Relaxed structures from a DFT study of the aqueous cleavage of the Ge-N bond of Ge(OH)3-NHGeH3 (a cluster model of germanium oxynitride) by F⁻; 3 further explicit waters

They can include metastable forms and fragments. Learned potentials proposed many of the starting structures.

The reactants' complex (1 F, 2 Ge, 13 H, 1 N and 6 O atoms, charge -1, singlet), relaxed in B3LYP-D4 in a continuum of water:
23
pbc="F F F"
O -2.223 0.222 -2.473
Ge -0.931 0.024 -1.245
O 0.562 -0.256 -2.161
O -1.006 1.611 -0.452
N -1.192 -1.308 -0.014
Ge -2.573 -1.304 1.265
F 2.676 -0.482 -0.724
O 0.852 1.723 1.531
O 3.039 2.014 -0.167
O 1.284 -1.034 1.443
H -2.365 -0.587 -2.989
H 1.382 -0.361 -1.584
H -0.353 1.681 0.296
H -1.08 -2.23 -0.444
H -2.441 0.013 2.042
H -2.316 -2.526 2.161
H -3.958 -1.405 0.594
H 1.633 1.969 0.98
H 0.971 0.751 1.653
H 2.937 1.053 -0.431
H 2.816 2.52 -0.963
H 0.409 -1.211 1.021
H 1.877 -0.88 0.661

The products' complex (1 F, 2 Ge, 13 H, 1 N and 6 O atoms, charge -1, singlet), relaxed in B3LYP-D4 in a continuum of water:
23
pbc="F F F"
O -2.66 0.511 2.161
Ge -0.998 0.411 1.45
O 0.46 1.139 2.248
O -0.678 -0.701 0.067
N -0.949 0.358 -2.44
Ge 0.638 1.274 -2.864
F -0.739 -1.128 2.611
O 1.732 -2.258 2.587
O -1.362 1.954 0.489
O 1.924 -1.486 -0.114
H -2.776 -0.222 2.785
H 0.873 0.488 2.836
H -0.598 2.211 -0.047
H -0.824 -0.266 -0.833
H 0.524 2.042 -4.197
H 0.896 2.257 -1.709
H 1.742 0.209 -2.947
H 1.939 -2.062 1.647
H 0.823 -1.899 2.682
H 0.97 -1.213 -0.085
H -1.135 -0.387 -3.116
H 1.955 -2.218 -0.748
H -1.757 0.985 -2.463

An intermediate (1 F, 2 Ge, 13 H, 1 N and 6 O atoms, charge -1, singlet), relaxed in B3LYP-D4 in a continuum of water:
23
pbc="F F F"
O -0.309 2.045 0.09
Ge 0.366 0.674 1.098
O 1.825 -0.146 0.636
O -0.618 0.099 2.517
N -0.867 -0.55 -0.057
Ge -2.706 -0.064 -0.354
F 1.175 1.967 2.224
O 1.731 -2.759 0.983
O 0.301 1.544 -2.607
O 2.105 -0.481 -1.934
H 0.043 2.886 0.42
H 1.994 -0.368 -0.928
H -0.326 0.575 3.31
H -0.824 -1.483 0.366
H -3.465 -1.374 -0.607
H -3.183 0.64 0.917
H -2.705 0.85 -1.581
H 1.37 -2.906 1.869
H 1.747 -1.755 0.878
H 0.041 1.81 -1.698
H -0.404 -0.645 -0.967
H 0.939 0.809 -2.449
H 1.77 -1.369 -2.126

An intermediate (1 F, 2 Ge, 13 H, 1 N and 6 O atoms, charge -1, singlet), relaxed in B3LYP-D4 in a continuum of water:
23
pbc="F F F"
O 1.639 2.169 0.051
Ge 1.295 0.386 -0.34
O 2.824 0.169 -1.296
O 1.408 -0.099 1.42
N -0.334 0.756 -1.127
Ge -0.988 -0.221 -2.586
F 0.935 -1.514 -0.701
O -1.171 -2.394 0.817
O -2.198 0.245 0.966
O -0.455 1.091 3.021
H 2.435 2.261 0.594
H 2.879 -0.751 -1.599
H 1.28 -1.057 1.503
H -0.424 1.761 -1.285
H -1.759 -1.446 -2.073
H 0.147 -0.663 -3.53
H -1.943 0.739 -3.323
H -0.409 -2.169 0.242
H -1.617 -1.527 0.937
H -1.586 0.462 0.214
H -1.711 0.568 1.755
H 0.271 0.662 2.501
H -0.519 0.573 3.838

An intermediate (1 F, 2 Ge, 13 H, 1 N and 6 O atoms, charge -1, singlet), relaxed in B3LYP-D4 in a continuum of water:
23
pbc="F F F"
O -0.22 2.847 0.296
Ge 0.751 1.368 0.682
O 0.626 0.626 2.335
O 1.873 0.691 -0.532
N -0.843 0.263 0.131
Ge -1.759 0.736 -1.499
F 2.144 2.46 1.304
O 1.114 -1.419 -2.069
O -0.196 -2.437 -0.139
O 0.531 -2.203 2.39
H 0.303 3.641 0.49
H 1.315 0.998 2.909
H 1.516 -0.043 -1.098
H -1.522 0.329 0.898
H -2.363 -0.573 -2.024
H -0.707 1.31 -2.448
H -2.832 1.755 -1.107
H 0.542 -1.894 -1.35
H 0.499 -1.184 -2.779
H -0.588 -0.764 0.07
H -1.002 -2.927 -0.354
H 0.588 -1.227 2.453
H 0.232 -2.353 1.441

A reactant or product on its own (2 Ge, 7 H, 1 N and 3 O atoms, singlet), relaxed in B3LYP-D4 in a continuum of water:
13
pbc="F F F"
O -1.308 0.657 2.06
Ge -0.188 0.834 0.674
O -1.07 1.335 -0.799
O 0.8 2.167 1.34
N 0.746 -0.618 0.169
Ge 0.477 -1.714 -1.323
H -1.903 -0.102 1.95
H -1.661 2.088 -0.641
H 1.546 2.388 0.76
H 1.29 -1.045 0.919
H 1.57 -2.789 -1.235
H 0.629 -0.851 -2.586
H -0.927 -2.35 -1.288

A reactant or product on its own (1 Ge, 5 H and 1 N atoms, singlet), relaxed in B3LYP-D4 in a continuum of water:
7
pbc="F F F"
N 0.634 -0.842 0.529
Ge -0.343 0.394 -0.475
H 1.442 -0.411 0.985
H 0.067 -1.271 1.264
H -1.507 -0.381 -1.118
H -0.905 1.565 0.366
H 0.612 0.945 -1.549
